Relaxed structures from a DFT study of these cases:
- (cyclopentadienyl)tris(dimethylamido)hafnium adsorbed on a full inhibitor layer of acetic acid (bound by AcOH → C2H3O2* + ½ H2; 7.6 per nm²), less one molecule per cell, on bare Ru(0001)
- (cyclopentadienyl)tris(dimethylamido)hafnium adsorbed on a full inhibitor layer of acetic acid (bound by AcOH → C2H3O2* + ½ H2; 7.6 per nm²) on bare Ru(0001)
- the reaction HfCp(NMe2)3 → C11H22HfN3* + H* (by C-H scission; HfCp(NMe2)3 = (cyclopentadienyl)tris(dimethylamido)hafnium) at a full inhibitor layer of acetic acid (bound by AcOH → C2H3O2* + ½ H2; 7.6 per nm²), less one molecule per cell, on bare Ru(0001)
- the reaction [C2H3O2]* + HfCp(NMe2)3 → NMe2* + [C2H3O2]Hf(C5H5)(NMe2)2* (HfCp(NMe2)3 = (cyclopentadienyl)tris(dimethylamido)hafnium) at a full inhibitor layer of acetic acid (bound by AcOH → C2H3O2* + ½ H2; 7.6 per nm²), less one molecule per cell, on bare Ru(0001)
- the reaction HfCp(NMe2)3 → Hf(C5H5)(NMe2)2* + NMe2* (HfCp(NMe2)3 = (cyclopentadienyl)tris(dimethylamido)hafnium) at a full inhibitor layer of acetic acid (bound by AcOH → C2H3O2* + ½ H2; 7.6 per nm²), less one molecule per cell, on bare Ru(0001)
- the reaction HfCp(NMe2)3 → C11H22HfN3* + H* (by C-H scission; HfCp(NMe2)3 = (cyclopentadienyl)tris(dimethylamido)hafnium) at a full inhibitor layer of acetic acid (bound by AcOH → C2H3O2* + ½ H2; 7.6 per nm²) on bare Ru(0001)
- the reaction [C2H3O2]* + HfCp(NMe2)3 → NMe2* + [C2H3O2]Hf(C5H5)(NMe2)2* (HfCp(NMe2)3 = (cyclopentadienyl)tris(dimethylamido)hafnium) at a full inhibitor layer of acetic acid (bound by AcOH → C2H3O2* + ½ H2; 7.6 per nm²) on bare Ru(0001)
- the reaction HfCp(NMe2)3 → Hf(C5H5)(NMe2)2* + NMe2* (HfCp(NMe2)3 = (cyclopentadienyl)tris(dimethylamido)hafnium) at a full inhibitor layer of acetic acid (bound by AcOH → C2H3O2* + ½ H2; 7.6 per nm²) on bare Ru(0001)

They can include metastable forms and reference structures, such as a clean host or a free molecule. Learned potentials proposed many of the starting structures, and made any amorphous part.

A slab (C33H56HfN3O22Ru100), relaxed in r2SCAN+rVV10 with the first 50 atoms held:
215
Lattice="13.485 0 0 -6.7425 11.6784 0 0 0 30" pbc="T T F"
Ru 0 1.557 6
Ru 2.697 1.557 6
Ru 5.394 1.557 6
Ru 8.091 1.557 6
Ru 10.788 1.557 6
Ru -1.349 3.893 6
Ru 1.348 3.893 6
Ru 4.045 3.893 6
Ru 6.742 3.893 6
Ru 9.439 3.893 6
Ru -2.697 6.229 6
Ru 0 6.229 6
Ru 2.697 6.229 6
Ru 5.394 6.229 6
Ru 8.091 6.229 6
Ru -4.046 8.564 6
Ru -1.349 8.564 6
Ru 1.348 8.564 6
Ru 4.045 8.564 6
Ru 6.742 8.564 6
Ru -5.394 10.9 6
Ru -2.697 10.9 6
Ru 0 10.9 6
Ru 2.697 10.9 6
Ru 5.394 10.9 6
Ru 1.348 0.779 8.126
Ru 4.045 0.779 8.126
Ru 6.742 0.779 8.126
Ru 9.439 0.779 8.126
Ru 12.136 0.779 8.126
Ru 0 3.114 8.126
Ru 2.697 3.114 8.126
Ru 5.394 3.114 8.126
Ru 8.091 3.114 8.126
Ru 10.788 3.114 8.126
Ru -1.349 5.45 8.126
Ru 1.348 5.45 8.126
Ru 4.045 5.45 8.126
Ru 6.742 5.45 8.126
Ru 9.439 5.45 8.126
Ru -2.697 7.786 8.126
Ru 0 7.786 8.126
Ru 2.697 7.786 8.126
Ru 5.394 7.786 8.126
Ru 8.091 7.786 8.126
Ru -4.046 10.121 8.126
Ru -1.349 10.121 8.126
Ru 1.348 10.121 8.126
Ru 4.045 10.121 8.126
Ru 6.742 10.121 8.126
Ru 0.004 1.563 10.246
Ru 2.689 6.225 10.248
Ru 5.389 6.225 10.247
Ru -4.045 8.556 10.247
Ru 4.048 8.565 10.243
Ru 6.746 8.563 10.243
Ru -5.395 10.899 10.243
Ru 5.396 10.906 10.241
Ru 2.703 1.553 10.257
Ru 5.399 1.553 10.261
Ru 8.09 1.555 10.26
Ru 10.79 1.56 10.26
Ru -1.35 3.892 10.257
Ru 1.352 3.897 10.255
Ru 4.053 3.89 10.251
Ru 6.748 3.896 10.261
Ru 9.439 3.889 10.267
Ru -2.704 6.228 10.251
Ru -0.003 6.23 10.253
Ru 8.088 6.227 10.255
Ru -1.351 8.566 10.258
Ru 1.351 8.566 10.252
Ru -2.699 10.895 10.259
Ru -0.004 10.898 10.261
Ru 2.699 10.902 10.259
Ru 5.427 7.8 12.244
Ru 6.73 10.091 12.249
Ru 1.35 0.739 12.284
Ru 6.774 0.748 12.306
Ru 4.066 0.785 12.305
Ru 9.486 0.788 12.31
Ru 12.142 0.773 12.285
Ru 0.036 3.11 12.293
Ru 2.678 3.121 12.289
Ru 5.394 3.085 12.297
Ru 8.097 3.124 12.304
Ru 10.817 3.14 12.308
Ru -1.372 5.444 12.282
Ru 4.046 5.45 12.28
Ru 1.336 5.482 12.301
Ru 6.688 5.49 12.314
Ru 9.392 5.453 12.31
Ru -2.706 7.791 12.297
Ru 0.022 7.776 12.288
Ru 2.739 7.805 12.285
Ru 8.067 7.795 12.269
Ru -4.099 10.114 12.29
Ru -1.379 10.093 12.307
Ru 1.342 10.133 12.297
Ru 4.075 10.091 12.289
O 12.017 0.731 14.342
O -1.454 5.325 14.335
O 4.141 5.477 14.332
O 0.159 7.643 14.341
O 1.333 0.492 14.352
O 6.932 0.548 14.366
O 9.771 0.815 14.381
O 4.183 0.936 14.383
O 5.314 2.881 14.355
O 0.255 3.071 14.359
O 2.493 3.127 14.354
O 8.135 3.315 14.352
O 11.008 3.333 14.397
O 9.124 5.338 14.388
O 6.374 5.649 14.416
O 1.287 5.704 14.374
O -2.674 7.948 14.358
O 2.987 7.944 14.365
O 4.182 9.838 14.373
O -1.548 9.895 14.369
O -4.4 10.17 14.369
O 1.281 10.267 14.37
C 10.905 0.79 14.935
C 4.774 1.902 14.94
C 1.377 3.051 14.932
C -1.918 4.325 14.941
C 8.555 4.349 14.937
C 0.763 6.705 14.93
C -2.14 8.934 14.937
C 3.62 8.863 14.947
C -4.953 11.153 14.937
C 0.728 11.244 14.945
C 5.232 5.554 14.954
C 10.946 0.803 16.436
C 4.861 1.907 16.439
C 1.394 2.938 16.429
C -1.8 4.37 16.436
C 8.385 4.369 16.429
C 0.839 6.816 16.426
C 3.767 8.783 16.441
C -2.205 8.975 16.436
C -5.109 11.096 16.427
C 0.689 11.245 16.445
C 5.151 5.564 16.453
H 5.906 2.027 16.727
H 2.183 2.256 16.735
H 7.454 3.872 16.686
H -0.755 4.52 16.696
H 1.096 7.841 16.691
H 4.801 8.992 16.719
H -6.072 11.526 16.706
H 7.908 0.474 16.818
H 11.888 1.229 16.776
H 10.102 1.365 16.834
H 0.434 2.584 16.799
H 4.299 2.756 16.831
H 5.577 4.639 16.839
H -2.362 5.23 16.8
H 8.391 5.391 16.8
H 4.112 5.632 16.768
H 1.575 6.127 16.833
H -0.143 6.598 16.848
H 3.473 7.808 16.813
H -2.917 8.243 16.81
H -1.214 8.754 16.838
H -2.484 9.976 16.765
H -5.012 10.076 16.789
H 1.186 10.366 16.848
H -0.351 11.25 16.769
H 4.14 11.454 16.796
H 2.417 0.021 16.891
H 4.47 0.981 16.856
H 11.321 3.458 16.9
H 9.199 3.81 16.891
H 1.612 3.919 16.858
H 5.733 6.389 16.866
H 3.137 9.544 16.903
H 8.072 7.735 17.376
H 6.635 9.835 18.221
C 7.498 7.783 18.293
H -3.551 6.47 18.363
H -1.85 6.859 18.626
C 6.729 8.888 18.729
H -2.993 11.649 18.812
H 1.392 0.561 19.105
C -2.789 6.589 19.131
H 7.832 5.782 19.22
C 7.362 6.753 19.257
H -2.623 5.607 19.603
H -2.327 10.259 19.683
C -3.031 11.088 19.759
C 6.13 8.546 19.963
N -4.368 10.607 20.038
C 1.428 0.023 20.066
N -3.168 7.592 20.099
C 6.52 7.223 20.287
H -6.324 11.348 20.29
Hf -4.878 8.668 20.414
H 4.066 0.095 20.545
H -1.17 8.122 20.559
H 5.493 9.181 20.562
H 1.691 0.764 20.837
C -2.089 7.779 21.058
H 6.234 6.679 21.174
H -1.844 6.839 21.576
H -2.358 8.518 21.816
N -4.98 8.718 22.456
H 8.406 6.617 22.566
H -4.83 10.786 22.746
C 8.33 7.497 23.212
C -4.993 9.875 23.321
H 7.355 7.456 23.723
H 7.537 9.977 23.862
H 9.104 7.394 23.988
H -4.203 9.813 24.086

A slab (C22H33O22Ru100), relaxed in r2SCAN+rVV10 with the first 50 atoms held:
177
Lattice="13.485 0 0 -6.7425 11.6784 0 0 0 25" pbc="T T F"
Ru 0 1.557 6
Ru 2.697 1.557 6
Ru 5.394 1.557 6
Ru 8.091 1.557 6
Ru 10.788 1.557 6
Ru -1.349 3.893 6
Ru 1.348 3.893 6
Ru 4.045 3.893 6
Ru 6.742 3.893 6
Ru 9.439 3.893 6
Ru -2.697 6.229 6
Ru 0 6.229 6
Ru 2.697 6.229 6
Ru 5.394 6.229 6
Ru 8.091 6.229 6
Ru -4.046 8.564 6
Ru -1.349 8.564 6
Ru 1.348 8.564 6
Ru 4.045 8.564 6
Ru 6.742 8.564 6
Ru -5.394 10.9 6
Ru -2.697 10.9 6
Ru 0 10.9 6
Ru 2.697 10.9 6
Ru 5.394 10.9 6
Ru 1.348 0.779 8.126
Ru 4.045 0.779 8.126
Ru 6.742 0.779 8.126
Ru 9.439 0.779 8.126
Ru 12.136 0.779 8.126
Ru 0 3.114 8.126
Ru 2.697 3.114 8.126
Ru 5.394 3.114 8.126
Ru 8.091 3.114 8.126
Ru 10.788 3.114 8.126
Ru -1.349 5.45 8.126
Ru 1.348 5.45 8.126
Ru 4.045 5.45 8.126
Ru 6.742 5.45 8.126
Ru 9.439 5.45 8.126
Ru -2.697 7.786 8.126
Ru 0 7.786 8.126
Ru 2.697 7.786 8.126
Ru 5.394 7.786 8.126
Ru 8.091 7.786 8.126
Ru -4.046 10.121 8.126
Ru -1.349 10.121 8.126
Ru 1.348 10.121 8.126
Ru 4.045 10.121 8.126
Ru 6.742 10.121 8.126
Ru 0.004 1.562 10.248
Ru -2.704 6.228 10.25
Ru 2.69 6.225 10.25
Ru 5.388 6.225 10.248
Ru -4.045 8.557 10.247
Ru 4.047 8.565 10.243
Ru 6.746 8.562 10.243
Ru -5.394 10.899 10.244
Ru 5.396 10.907 10.241
Ru 2.702 1.553 10.258
Ru 5.399 1.553 10.262
Ru 8.089 1.555 10.26
Ru 10.79 1.561 10.261
Ru -1.349 3.892 10.258
Ru 1.351 3.897 10.256
Ru 4.052 3.89 10.253
Ru 6.747 3.895 10.262
Ru 9.438 3.889 10.268
Ru -0.002 6.23 10.254
Ru 8.087 6.227 10.255
Ru -1.35 8.566 10.259
Ru 1.352 8.567 10.254
Ru -2.698 10.895 10.26
Ru -0.004 10.898 10.263
Ru 2.698 10.902 10.259
Ru 5.428 7.802 12.245
Ru 6.729 10.089 12.249
Ru 1.35 0.738 12.289
Ru 6.772 0.748 12.306
Ru 4.064 0.783 12.305
Ru 9.484 0.79 12.308
Ru 12.14 0.776 12.287
Ru 0.035 3.11 12.294
Ru 2.677 3.12 12.291
Ru 5.393 3.083 12.302
Ru 8.096 3.125 12.305
Ru 10.818 3.141 12.311
Ru -1.371 5.445 12.283
Ru 4.047 5.449 12.284
Ru 1.338 5.482 12.302
Ru 6.689 5.489 12.313
Ru 9.393 5.453 12.309
Ru -2.704 7.79 12.295
Ru 0.024 7.775 12.291
Ru 2.74 7.806 12.289
Ru 8.066 7.795 12.27
Ru -4.097 10.114 12.292
Ru -1.378 10.092 12.31
Ru 1.342 10.133 12.3
Ru 4.075 10.094 12.288
O 12.01 0.741 14.344
O -1.45 5.332 14.334
O 4.147 5.47 14.342
O 0.169 7.642 14.344
O 1.316 0.473 14.361
O 6.931 0.552 14.364
O 9.764 0.823 14.376
O 4.176 0.925 14.378
O 5.306 2.87 14.363
O 0.252 3.068 14.359
O 2.49 3.118 14.354
O 8.135 3.322 14.353
O 11.009 3.342 14.403
O 9.129 5.342 14.383
O 1.296 5.702 14.373
O 6.381 5.652 14.413
O -2.671 7.94 14.351
O 3.011 7.951 14.373
O -1.549 9.889 14.374
O 4.194 9.852 14.369
O -4.418 10.152 14.372
O 1.286 10.275 14.375
C 10.897 0.801 14.933
C 4.766 1.888 14.942
C 1.373 3.04 14.932
C -1.917 4.335 14.944
C 8.565 4.352 14.936
C 0.78 6.707 14.931
C -2.136 8.922 14.935
C 3.652 8.869 14.947
C -5.001 11.118 14.941
C 0.741 11.259 14.945
C 5.242 5.546 14.954
C 10.928 0.819 16.433
C 4.841 1.88 16.442
C 1.393 2.904 16.427
C -1.79 4.386 16.439
C 8.421 4.359 16.431
C 0.885 6.827 16.424
C 3.838 8.779 16.437
C -2.194 8.945 16.435
C -5.242 11.006 16.42
C 0.725 11.279 16.445
C 5.177 5.53 16.456
H 5.875 2.046 16.743
H 2.124 2.151 16.707
H 7.449 3.95 16.691
H -0.742 4.538 16.686
H 1.142 7.855 16.675
H 4.866 9.042 16.692
H -5.295 9.958 16.711
H -6.161 11.529 16.681
H 7.808 0.573 16.799
H 4.486 0.932 16.843
H 11.87 1.242 16.779
H 10.083 1.384 16.823
H 0.413 2.621 16.801
H 4.235 2.696 16.835
H 5.524 4.56 16.807
H -2.35 5.245 16.81
H 8.541 5.362 16.833
H 4.15 5.669 16.785
H 1.635 6.144 16.816
H 3.6 7.785 16.798
H -2.882 8.186 16.801
H -1.193 8.757 16.827
H -2.507 9.934 16.771
H -0.302 11.136 16.782
H 4.115 11.471 16.797
H 11.339 3.474 16.908
H 9.177 3.701 16.86
H 1.698 3.855 16.871
H 5.83 6.294 16.878
H -0.084 6.605 16.873
H 3.179 9.497 16.927
H 1.347 10.487 16.853
H -4.413 11.474 16.957

A slab (C33H56HfN3O22Ru100), relaxed in r2SCAN+rVV10 with the first 50 atoms held:
215
Lattice="13.485 0 0 -6.7425 11.6784 0 0 0 30" pbc="T T F"
Ru 0 1.557 6
Ru 2.697 1.557 6
Ru 5.394 1.557 6
Ru 8.091 1.557 6
Ru 10.788 1.557 6
Ru -1.349 3.893 6
Ru 1.348 3.893 6
Ru 4.045 3.893 6
Ru 6.742 3.893 6
Ru 9.439 3.893 6
Ru -2.697 6.229 6
Ru 0 6.229 6
Ru 2.697 6.229 6
Ru 5.394 6.229 6
Ru 8.091 6.229 6
Ru -4.046 8.564 6
Ru -1.349 8.564 6
Ru 1.348 8.564 6
Ru 4.045 8.564 6
Ru 6.742 8.564 6
Ru -5.394 10.9 6
Ru -2.697 10.9 6
Ru 0 10.9 6
Ru 2.697 10.9 6
Ru 5.394 10.9 6
Ru 1.348 0.779 8.126
Ru 4.045 0.779 8.126
Ru 6.742 0.779 8.126
Ru 9.439 0.779 8.126
Ru 12.136 0.779 8.126
Ru 0 3.114 8.126
Ru 2.697 3.114 8.126
Ru 5.394 3.114 8.126
Ru 8.091 3.114 8.126
Ru 10.788 3.114 8.126
Ru -1.349 5.45 8.126
Ru 1.348 5.45 8.126
Ru 4.045 5.45 8.126
Ru 6.742 5.45 8.126
Ru 9.439 5.45 8.126
Ru -2.697 7.786 8.126
Ru 0 7.786 8.126
Ru 2.697 7.786 8.126
Ru 5.394 7.786 8.126
Ru 8.091 7.786 8.126
Ru -4.046 10.121 8.126
Ru -1.349 10.121 8.126
Ru 1.348 10.121 8.126
Ru 4.045 10.121 8.126
Ru 6.742 10.121 8.126
Ru 4.049 3.888 10.245
Ru 2.689 6.225 10.242
Ru 5.388 6.223 10.24
Ru -4.041 8.557 10.248
Ru 4.043 8.567 10.239
Ru 6.746 8.562 10.242
Ru -5.394 10.902 10.245
Ru 5.394 10.91 10.24
Ru 0.006 1.561 10.253
Ru 2.702 1.552 10.26
Ru 5.401 1.552 10.261
Ru 8.091 1.555 10.26
Ru 10.793 1.56 10.261
Ru -1.346 3.892 10.26
Ru 1.35 3.895 10.255
Ru 6.749 3.896 10.259
Ru 9.442 3.891 10.268
Ru -2.705 6.228 10.257
Ru -0.005 6.23 10.254
Ru 8.092 6.223 10.254
Ru -1.352 8.565 10.26
Ru 1.348 8.567 10.251
Ru -2.698 10.897 10.264
Ru -0.005 10.898 10.262
Ru 2.699 10.902 10.26
Ru 1.353 0.736 12.296
Ru 6.775 0.75 12.301
Ru 4.073 0.79 12.309
Ru 9.487 0.792 12.306
Ru 12.147 0.77 12.291
Ru 0.039 3.108 12.3
Ru 2.682 3.121 12.287
Ru 5.395 3.094 12.288
Ru 8.098 3.124 12.301
Ru 10.821 3.138 12.307
Ru -1.37 5.444 12.289
Ru 1.338 5.478 12.291
Ru 4.044 5.45 12.266
Ru 6.69 5.481 12.314
Ru 9.391 5.456 12.32
Ru -2.71 7.792 12.303
Ru 0.024 7.773 12.291
Ru 2.734 7.803 12.276
Ru 5.42 7.799 12.252
Ru 8.071 7.794 12.279
Ru -4.086 10.121 12.303
Ru -1.372 10.096 12.311
Ru 1.339 10.131 12.297
Ru 4.065 10.095 12.296
Ru 6.731 10.088 12.263
H 6.736 8.549 13.373
O 5.345 2.915 14.347
O 4.115 5.484 14.315
O 1.386 0.518 14.382
O 6.965 0.569 14.368
O 12.021 0.726 14.364
O 9.774 0.841 14.382
O 4.248 0.956 14.399
O 0.271 3.078 14.378
O 2.514 3.133 14.356
O 8.137 3.291 14.358
O 11.004 3.33 14.403
O -1.462 5.326 14.358
O 9.112 5.323 14.425
O 6.351 5.617 14.447
O 1.292 5.681 14.363
O 0.17 7.623 14.361
O -2.635 7.945 14.373
O 2.946 7.942 14.356
O -1.484 9.881 14.383
O 4.091 9.87 14.409
O -4.247 10.25 14.412
O 1.295 10.279 14.378
C 10.905 0.833 14.937
C 4.869 1.911 14.938
C 1.399 3.085 14.937
C 0.762 6.67 14.932
C -2.017 8.885 14.941
C 0.803 11.291 14.944
C -1.95 4.332 14.952
C 8.57 4.309 14.954
C 5.196 5.531 14.95
C 3.502 8.897 14.953
H 6.615 9.583 15.03
C -4.734 11.272 14.967
H 8.038 8.021 15.122
C 6.506 9.621 16.112
C 7.998 7.814 16.192
H 7.628 6.799 16.325
C 10.931 0.957 16.437
C 5.086 1.878 16.429
C 1.428 3.066 16.441
C 5.049 5.492 16.45
C 0.824 6.707 16.435
C -1.912 8.807 16.44
C 0.903 11.368 16.443
C 8.41 4.283 16.453
C -1.885 4.372 16.455
C 3.528 8.8 16.456
H 5.861 10.382 16.527
C -4.538 11.42 16.451
H 3.152 0.257 16.594
H 6.079 2.274 16.64
H -4.473 7.884 16.581
H 7.945 0.698 16.729
H 7.364 4.477 16.683
H 4.013 5.698 16.709
H -1.93 7.763 16.747
H 4.268 8.048 16.732
H 5.01 0.864 16.811
H 11.888 1.369 16.753
H 10.116 1.595 16.772
H 0.544 2.565 16.835
H 2.325 2.567 16.793
H 8.653 3.289 16.828
H 1.446 4.097 16.799
H -0.857 4.181 16.756
H 5.298 4.49 16.799
H -2.165 5.369 16.796
H 0.037 6.071 16.839
H 1.787 6.327 16.773
H 0.662 7.72 16.794
H 2.562 8.472 16.825
H -0.99 9.277 16.775
H 1.615 10.639 16.82
H 1.411 0.349 16.878
H 4.346 2.508 16.925
H 10.959 3.625 16.908
H 9.032 5.033 16.932
H 5.715 6.199 16.947
N 7.119 8.779 16.885
H -2.755 9.332 16.893
H 3.798 9.748 16.911
H -4.486 10.454 16.948
H -0.077 11.172 16.878
H 4.045 11.653 16.891
H 13.189 0.005 18.096
H -3.197 6.994 18.296
H 8.627 6.467 18.565
H 4.359 7.86 18.929
C -4.003 6.962 19.038
C 6.52 11.154 19.032
H 4.36 6.106 19.067
Hf 7.206 8.709 19.086
H 4.478 10.293 19.265
H -2.374 9.011 19.43
C 4.727 7.029 19.535
N -4.352 8.298 19.507
N 6.177 7.029 19.619
H -4.867 11.535 19.639
C 5.479 10.42 19.651
H 6.396 4.946 19.878
H 9.811 6.322 19.869
C -5.825 11.087 19.857
C -3.211 8.927 20.135
C 6.622 5.89 20.396
H 4.265 7.102 20.532
H -3.459 9.927 20.486
H 7.694 5.926 20.583
C 5.98 9.895 20.868
H -2.858 8.338 20.993
C 7.331 10.303 20.991
H 6.114 5.856 21.371
H 5.434 9.283 21.569
H -5.49 10.045 21.802

A slab (C33H56HfN3O22Ru100), relaxed in r2SCAN+rVV10 with the first 50 atoms held:
215
Lattice="13.485 0 0 -6.7425 11.6784 0 0 0 30" pbc="T T F"
Ru 0 1.557 6
Ru 2.697 1.557 6
Ru 5.394 1.557 6
Ru 8.091 1.557 6
Ru 10.788 1.557 6
Ru -1.349 3.893 6
Ru 1.348 3.893 6
Ru 4.045 3.893 6
Ru 6.742 3.893 6
Ru 9.439 3.893 6
Ru -2.697 6.229 6
Ru 0 6.229 6
Ru 2.697 6.229 6
Ru 5.394 6.229 6
Ru 8.091 6.229 6
Ru -4.046 8.564 6
Ru -1.349 8.564 6
Ru 1.348 8.564 6
Ru 4.045 8.564 6
Ru 6.742 8.564 6
Ru -5.394 10.9 6
Ru -2.697 10.9 6
Ru 0 10.9 6
Ru 2.697 10.9 6
Ru 5.394 10.9 6
Ru 1.348 0.779 8.126
Ru 4.045 0.779 8.126
Ru 6.742 0.779 8.126
Ru 9.439 0.779 8.126
Ru 12.136 0.779 8.126
Ru 0 3.114 8.126
Ru 2.697 3.114 8.126
Ru 5.394 3.114 8.126
Ru 8.091 3.114 8.126
Ru 10.788 3.114 8.126
Ru -1.349 5.45 8.126
Ru 1.348 5.45 8.126
Ru 4.045 5.45 8.126
Ru 6.742 5.45 8.126
Ru 9.439 5.45 8.126
Ru -2.697 7.786 8.126
Ru 0 7.786 8.126
Ru 2.697 7.786 8.126
Ru 5.394 7.786 8.126
Ru 8.091 7.786 8.126
Ru -4.046 10.121 8.126
Ru -1.349 10.121 8.126
Ru 1.348 10.121 8.126
Ru 4.045 10.121 8.126
Ru 6.742 10.121 8.126
Ru 4.049 3.888 10.244
Ru 2.689 6.225 10.241
Ru 5.388 6.223 10.24
Ru -4.041 8.557 10.248
Ru 4.043 8.567 10.238
Ru 6.746 8.562 10.241
Ru -5.394 10.902 10.244
Ru 5.394 10.91 10.24
Ru 0.006 1.561 10.254
Ru 2.701 1.551 10.259
Ru 5.4 1.552 10.26
Ru 8.091 1.556 10.26
Ru 10.793 1.56 10.261
Ru -1.346 3.892 10.26
Ru 1.35 3.894 10.254
Ru 6.749 3.895 10.259
Ru 9.442 3.89 10.268
Ru -2.704 6.227 10.256
Ru -0.005 6.23 10.254
Ru 8.091 6.223 10.253
Ru -1.352 8.566 10.26
Ru 1.348 8.567 10.25
Ru -2.698 10.896 10.263
Ru -0.005 10.898 10.263
Ru 2.698 10.902 10.26
Ru 1.353 0.736 12.297
Ru 6.775 0.749 12.301
Ru 4.073 0.789 12.308
Ru 9.486 0.791 12.304
Ru 12.147 0.77 12.293
Ru 0.038 3.108 12.301
Ru 2.683 3.12 12.286
Ru 5.395 3.094 12.287
Ru 8.098 3.125 12.303
Ru 10.82 3.138 12.307
Ru -1.37 5.444 12.289
Ru 1.338 5.478 12.29
Ru 4.044 5.451 12.264
Ru 6.689 5.482 12.315
Ru 9.391 5.456 12.317
Ru -2.71 7.792 12.302
Ru 0.024 7.773 12.29
Ru 2.734 7.803 12.274
Ru 5.42 7.799 12.251
Ru 8.071 7.793 12.277
Ru -4.087 10.12 12.303
Ru -1.371 10.095 12.313
Ru 1.34 10.131 12.297
Ru 4.067 10.095 12.296
Ru 6.731 10.087 12.261
H 6.729 8.548 13.37
O 5.347 2.913 14.348
O 4.106 5.48 14.312
O 1.393 0.52 14.389
O 6.967 0.569 14.369
O 12.018 0.73 14.369
O 9.771 0.842 14.38
O 4.251 0.953 14.397
O 0.273 3.079 14.38
O 2.516 3.133 14.355
O 8.139 3.299 14.363
O 11.003 3.333 14.405
O -1.461 5.328 14.357
O 9.111 5.333 14.42
O 1.292 5.681 14.363
O 0.172 7.624 14.361
O -2.641 7.941 14.372
O 2.951 7.941 14.355
O -1.485 9.875 14.39
O 4.096 9.868 14.413
O -4.24 10.252 14.413
O 1.299 10.279 14.379
O 6.341 5.61 14.455
C 10.899 0.838 14.938
C 4.875 1.905 14.937
C 1.402 3.088 14.937
C 0.766 6.672 14.931
C -2.022 8.879 14.943
C 0.81 11.294 14.944
C -1.948 4.335 14.953
C 8.571 4.32 14.953
C 5.185 5.512 14.952
C 3.512 8.891 14.954
H 6.635 9.697 14.986
C -4.719 11.277 14.97
H 7.973 8.063 15.076
C 7.933 7.866 16.148
C 6.5 9.718 16.064
H 7.556 6.854 16.289
C 10.917 0.961 16.439
C 5.104 1.861 16.426
C 1.434 3.074 16.442
C 0.84 6.715 16.434
C -1.927 8.797 16.444
C 0.925 11.376 16.442
C 8.417 4.309 16.453
C -1.877 4.374 16.456
C 5.033 5.432 16.45
H -4.536 7.936 16.533
C 3.539 8.783 16.456
H 5.87 10.493 16.476
C -4.504 11.426 16.453
H 3.215 0.21 16.584
H 6.08 2.294 16.638
H 7.881 0.725 16.733
H 7.378 4.536 16.686
H 3.982 5.557 16.705
H 4.183 7.945 16.73
H 5.074 0.837 16.79
H 11.871 1.374 16.763
H 10.098 1.598 16.768
H 0.558 2.561 16.839
H 2.34 2.589 16.793
H 8.636 3.313 16.839
H 1.438 4.106 16.797
H -0.849 4.171 16.751
H 5.35 4.443 16.779
H -2.143 5.374 16.8
H 0.065 6.072 16.849
H 1.813 6.352 16.764
H 0.67 7.728 16.79
H -1.97 7.754 16.753
H 2.541 8.57 16.828
N 7.063 8.843 16.834
H -0.998 9.247 16.786
H 1.704 10.709 16.803
H 1.483 0.399 16.882
H 4.34 2.449 16.94
H 10.961 3.633 16.911
H 9.062 5.048 16.919
H -2.761 9.342 16.892
H 3.92 9.691 16.915
H -0.026 11.086 16.891
H 4.026 11.655 16.89
H 5.642 6.176 16.968
H -4.499 10.461 16.956
H 13.247 0.08 18.083
H -3.388 6.962 18.256
H 8.412 6.493 18.453
H 4.027 6.39 18.915
C 9.271 6.929 18.976
H 4.135 8.141 19.046
Hf 7.063 8.737 19.044
C 6.519 11.214 19.012
H 4.426 10.473 19.172
H 5.999 4.999 19.49
N 5.924 7.109 19.513
C 4.473 7.207 19.497
N -4.522 8.254 19.498
H -2.52 8.895 19.496
C 5.42 10.533 19.589
H -4.87 11.467 19.687
H 9.547 6.236 19.783
C -5.858 11.073 19.871
C 6.309 5.847 20.117
C -3.374 8.808 20.179
H 7.385 5.783 20.267
H 4.061 7.15 20.516
H -3.592 9.797 20.576
C 5.852 9.965 20.812
H -3.061 8.163 21.012
C 7.22 10.292 20.981
H 5.827 5.722 21.097
H 5.251 9.374 21.487
H -5.643 9.985 21.808
